Relaxed crystal structures

Zr2RuSb2 (Pn-3m), relaxed in r2SCAN:
{"group": "Pn-3m", "origin": 2, "cell": {"a": 6.188}, "sites": [["Ru", "2a", 0.25, 0.25, 0.25], ["Zr", "4b", 0, 0, 0], ["Sb", "4c", 0.5, 0.5, 0.5]]}

Zr2RuSb2 (R3m), relaxed in r2SCAN:
{"group": "R3m", "cell": {"a": 4.399, "c": 20.8}, "sites": [["Zr", "3a", 0, 0, 0], ["Zr", "3a", 0, 0, 0.5073], ["Sb", "3a", 0, 0, 0.2574], ["Sb", "3a", 0, 0, 0.7522], ["Ru", "3a", 0, 0, 0.1251]]}

Zr2RuSb2 (F-43m), relaxed in r2SCAN:
{"group": "F-43m", "cell": {"a": 12.287}, "sites": [["Ru", "16e", 0.6266, 0.6266, 0.6266], ["Zr", "4a", 0, 0, 0], ["Zr", "4b", 0.5, 0.5, 0.5], ["Zr", "24g", 0.493, 0.25, 0.25], ["Sb", "4c", 0.25, 0.25, 0.25], ["Sb", "4d", 0.75, 0.75, 0.75], ["Sb", "24f", 0.2439, 0, 0]]}

Zr2CoSb2 (F-43m), relaxed in r2SCAN:
{"group": "F-43m", "cell": {"a": 11.971}, "sites": [["Co", "16e", 0.6264, 0.6264, 0.6264], ["Zr", "4a", 0, 0, 0], ["Zr", "4b", 0.5, 0.5, 0.5], ["Zr", "24g", 0.4934, 0.25, 0.25], ["Sb", "4c", 0.25, 0.25, 0.25], ["Sb", "4d", 0.75, 0.75, 0.75], ["Sb", "24f", 0.2489, 0, 0]]}

ScZr2O2 (P-3m1), relaxed in r2SCAN:
{"group": "P-3m1", "cell": {"a": 3.181, "c": 7.981}, "sites": [["Sc", "1a", 0, 0, 0], ["O", "2d", "1/3", "2/3", 0.1447], ["Zr", "2d", "1/3", "2/3", 0.6633]]}

ScZr2O2 (R-3m), relaxed in r2SCAN:
{"group": "R-3m", "cell": {"a": 3.226, "c": 23.393}, "sites": [["Sc", "3a", 0, 0, 0], ["O", "6c", 0, 0, 0.3839], ["Zr", "6c", 0, 0, 0.221]]}

Zr2SbO2 (I4/mmm), relaxed in r2SCAN:
{"group": "I4/mmm", "cell": {"a": 3.719, "c": 11.42}, "sites": [["Sb", "2a", 0, 0, 0], ["Zr", "4e", 0, 0, 0.35], ["O", "4d", 0, 0.5, 0.25]]}

Zr2V2O (Fd-3m), relaxed in PBEsol:
{"group": "Fd-3m", "origin": 2, "cell": {"a": 12.031}, "sites": [["Zr", "48f", 0.3145, 0.125, 0.125], ["V", "32e", 0.298, 0.298, 0.298], ["V", "16d", 0.5, 0.5, 0.5], ["O", "16c", 0, 0, 0], ["O", "8a", 0.125, 0.125, 0.125]]}

ScZr2Pd2 (I4/mmm), relaxed in PBEsol:
{"group": "I4/mmm", "cell": {"a": 3.289, "c": 17.237}, "sites": [["Sc", "2a", 0, 0, 0], ["Pd", "4e", 0, 0, 0.4074], ["Zr", "4e", 0, 0, 0.1913]]}

ScZr2Rh2 (I4/mmm), relaxed in r2SCAN:
{"group": "I4/mmm", "cell": {"a": 3.273, "c": 17.001}, "sites": [["Sc", "2a", 0, 0, 0], ["Rh", "4e", 0, 0, 0.4067], ["Zr", "4e", 0, 0, 0.1894]]}

ScZr2Cu2 (I4/mmm), relaxed in PBEsol:
{"group": "I4/mmm", "cell": {"a": 3.191, "c": 17.497}, "sites": [["Sc", "2a", 0, 0, 0], ["Cu", "4e", 0, 0, 0.4073], ["Zr", "4e", 0, 0, 0.1892]]}

ScZr2Au2 (I4/mmm), relaxed in r2SCAN:
{"group": "I4/mmm", "cell": {"a": 3.356, "c": 18.138}, "sites": [["Sc", "2a", 0, 0, 0], ["Au", "4e", 0, 0, 0.4025], ["Zr", "4e", 0, 0, 0.194]]}

ScZr2Pt2 (I4/mmm), relaxed in PBEsol:
{"group": "I4/mmm", "cell": {"a": 3.352, "c": 16.457}, "sites": [["Sc", "2a", 0, 0, 0], ["Pt", "4e", 0, 0, 0.4057], ["Zr", "4e", 0, 0, 0.1913]]}

ScZr2Pt2 (I4/mmm), relaxed in r2SCAN:
{"group": "I4/mmm", "cell": {"a": 3.36, "c": 16.859}, "sites": [["Sc", "2a", 0, 0, 0], ["Pt", "4e", 0, 0, 0.4068], ["Zr", "4e", 0, 0, 0.1907]]}

Zr2PbB2 (P-6m2), relaxed in PBEsol:
{"group": "P-6m2", "cell": {"a": 3.25, "c": 8.312}, "sites": [["Zr", "2g", 0, 0, 0.1988], ["B", "1c", "1/3", "2/3", 0], ["B", "1e", "2/3", "1/3", 0], ["Pb", "1d", "1/3", "2/3", 0.5]]}

ScZr2Pd2 (I4/mmm), relaxed in r2SCAN:
{"group": "I4/mmm", "cell": {"a": 3.276, "c": 17.926}, "sites": [["Sc", "2a", 0, 0, 0], ["Pd", "4e", 0, 0, 0.4083], ["Zr", "4e", 0, 0, 0.1912]]}
